Relaxed structures from a DFT study of Sc on Cu's site in Cu (Fm-3m)

They can include metastable forms and reference structures, such as a clean host or a free molecule. Learned potentials proposed many of the starting structures, and made any amorphous part.

A periodic cell (Cu215Sc), relaxed in r2SCAN:
216
Lattice="0 10.7276 10.7276 10.7276 0 10.7276 10.7276 10.7276 0" pbc="T T T"
Sc 0 0 0
Cu 1.849 1.849 0
Cu 3.603 3.603 0
Cu 5.364 5.364 0
Cu 7.125 7.125 0
Cu 8.878 8.878 0
Cu 1.849 0 1.849
Cu 0 1.849 1.849
Cu 3.592 1.8 1.8
Cu 1.8 3.592 1.8
Cu 5.369 3.579 1.791
Cu 3.579 5.369 1.791
Cu 7.149 5.359 1.791
Cu 5.359 7.149 1.791
Cu 8.928 7.135 1.8
Cu 7.135 8.928 1.8
Cu 10.728 8.878 1.849
Cu 8.878 10.728 1.849
Cu 3.603 0 3.603
Cu 1.8 1.8 3.592
Cu 5.369 1.791 3.579
Cu 0 3.603 3.603
Cu 3.582 3.582 3.582
Cu 7.152 3.576 3.576
Cu 1.791 5.369 3.579
Cu 5.364 5.364 3.578
Cu 8.937 5.359 3.579
Cu 7.146 7.146 3.582
Cu 10.728 7.125 3.603
Cu 3.576 7.152 3.576
Cu 5.359 8.937 3.579
Cu 8.928 8.928 3.592
Cu 7.125 10.728 3.603
Cu 10.728 10.728 3.558
Cu 5.364 0 5.364
Cu 3.579 1.791 5.369
Cu 7.149 1.791 5.359
Cu 1.791 3.579 5.369
Cu 5.364 3.578 5.364
Cu 8.937 3.579 5.359
Cu 0 5.364 5.364
Cu 3.578 5.364 5.364
Cu 7.149 5.364 5.364
Cu 10.728 5.364 5.364
Cu 1.791 7.149 5.359
Cu 5.364 7.149 5.364
Cu 8.937 7.149 5.369
Cu 12.519 7.149 5.369
Cu 3.579 8.937 5.359
Cu 7.149 8.937 5.369
Cu 10.728 8.941 5.362
Cu 14.306 8.937 5.369
Cu 5.364 10.728 5.364
Cu 8.941 10.728 5.362
Cu 12.514 10.728 5.362
Cu 7.149 12.519 5.369
Cu 10.728 12.514 5.362
Cu 8.937 14.306 5.369
Cu 7.125 0 7.125
Cu 5.359 1.791 7.149
Cu 8.928 1.8 7.135
Cu 7.146 3.582 7.146
Cu 10.728 3.603 7.125
Cu 1.791 5.359 7.149
Cu 5.364 5.364 7.149
Cu 8.937 5.369 7.149
Cu 12.519 5.369 7.149
Cu 0 7.125 7.125
Cu 3.582 7.146 7.146
Cu 1.8 8.928 7.135
Cu 5.369 8.937 7.149
Cu 16.086 8.937 7.149
Cu 3.603 10.728 7.125
Cu 10.728 10.728 7.15
Cu 5.369 12.519 7.149
Cu 8.937 16.086 7.149
Cu 3.576 3.576 7.152
Cu 7.152 7.152 7.152
Cu 10.728 7.153 7.153
Cu 14.303 7.152 7.152
Cu 8.941 8.941 7.153
Cu 12.515 8.941 7.153
Cu 7.153 10.728 7.153
Cu 14.302 10.728 7.153
Cu 8.941 12.515 7.153
Cu 12.515 12.515 7.153
Cu 7.152 14.303 7.152
Cu 10.728 14.302 7.153
Cu 8.878 0 8.878
Cu 7.135 1.8 8.928
Cu 10.728 1.849 8.878
Cu 5.359 3.579 8.937
Cu 8.928 3.592 8.928
Cu 3.579 5.359 8.937
Cu 7.149 5.369 8.937
Cu 10.728 5.362 8.941
Cu 14.306 5.369 8.937
Cu 1.8 7.135 8.928
Cu 5.369 7.149 8.937
Cu 16.086 7.149 8.937
Cu 8.941 7.153 8.941
Cu 12.515 7.153 8.941
Cu 0 8.878 8.878
Cu 3.592 8.928 8.928
Cu 7.153 8.941 8.941
Cu 10.728 8.94 8.94
Cu 14.303 8.941 8.941
Cu 1.849 10.728 8.878
Cu 5.362 10.728 8.941
Cu 8.94 10.728 8.94
Cu 12.515 10.728 8.94
Cu 16.093 10.728 8.941
Cu 7.153 12.515 8.941
Cu 10.728 12.515 8.94
Cu 14.303 12.515 8.941
Cu 5.369 14.306 8.937
Cu 8.941 14.303 8.941
Cu 12.515 14.303 8.941
Cu 7.149 16.086 8.937
Cu 10.728 16.093 8.941
Cu 8.878 1.849 10.728
Cu 7.125 3.603 10.728
Cu 10.728 3.558 10.728
Cu 5.364 5.364 10.728
Cu 8.941 5.362 10.728
Cu 12.514 5.362 10.728
Cu 3.603 7.125 10.728
Cu 10.728 7.15 10.728
Cu 7.153 7.153 10.728
Cu 14.302 7.153 10.728
Cu 1.849 8.878 10.728
Cu 5.362 8.941 10.728
Cu 8.94 8.94 10.728
Cu 12.515 8.94 10.728
Cu 16.093 8.941 10.728
Cu 3.558 10.728 10.728
Cu 7.15 10.728 10.728
Cu 10.728 10.728 10.728
Cu 14.306 10.728 10.728
Cu 17.897 10.728 10.728
Cu 5.362 12.514 10.728
Cu 8.94 12.515 10.728
Cu 12.515 12.515 10.728
Cu 16.093 12.514 10.728
Cu 7.153 14.302 10.728
Cu 10.728 14.306 10.728
Cu 14.302 14.302 10.728
Cu 8.941 16.093 10.728
Cu 12.514 16.093 10.728
Cu 10.728 17.897 10.728
Cu 7.149 5.369 12.519
Cu 10.728 5.362 12.514
Cu 5.369 7.149 12.519
Cu 8.941 7.153 12.515
Cu 12.515 7.153 12.515
Cu 7.153 8.941 12.515
Cu 10.728 8.94 12.515
Cu 14.303 8.941 12.515
Cu 5.362 10.728 12.514
Cu 8.94 10.728 12.515
Cu 12.515 10.728 12.515
Cu 16.093 10.728 12.514
Cu 7.153 12.515 12.515
Cu 10.728 12.515 12.515
Cu 14.303 12.515 12.515
Cu 17.863 12.528 12.528
Cu 8.941 14.303 12.515
Cu 12.515 14.303 12.515
Cu 16.086 14.306 12.519
Cu 19.655 14.32 12.528
Cu 10.728 16.093 12.514
Cu 14.306 16.086 12.519
Cu 12.528 17.863 12.528
Cu 14.32 19.655 12.528
Cu 8.937 5.369 14.306
Cu 7.152 7.152 14.303
Cu 10.728 7.153 14.302
Cu 5.369 8.937 14.306
Cu 8.941 8.941 14.303
Cu 12.515 8.941 14.303
Cu 7.153 10.728 14.302
Cu 10.728 10.728 14.306
Cu 14.302 10.728 14.302
Cu 8.941 12.515 14.303
Cu 12.515 12.515 14.303
Cu 16.086 12.519 14.306
Cu 19.655 12.528 14.32
Cu 10.728 14.302 14.302
Cu 14.303 14.303 14.303
Cu 17.873 14.31 14.31
Cu 12.519 16.086 14.306
Cu 16.091 16.091 14.306
Cu 14.31 17.873 14.31
Cu 12.528 19.655 14.32
Cu 8.937 7.149 16.086
Cu 7.149 8.937 16.086
Cu 10.728 8.941 16.093
Cu 8.941 10.728 16.093
Cu 12.514 10.728 16.093
Cu 10.728 12.514 16.093
Cu 14.306 12.519 16.086
Cu 12.519 14.306 16.086
Cu 16.091 14.306 16.091
Cu 14.306 16.091 16.091
Cu 17.877 16.091 16.091
Cu 16.091 17.877 16.091
Cu 10.728 10.728 17.897
Cu 12.528 12.528 17.863
Cu 14.31 14.31 17.873
Cu 16.091 16.091 17.877
Cu 17.873 17.873 17.873
Cu 19.655 19.655 17.863
Cu 14.32 12.528 19.655
Cu 12.528 14.32 19.655
Cu 19.655 17.863 19.655
Cu 17.863 19.655 19.655
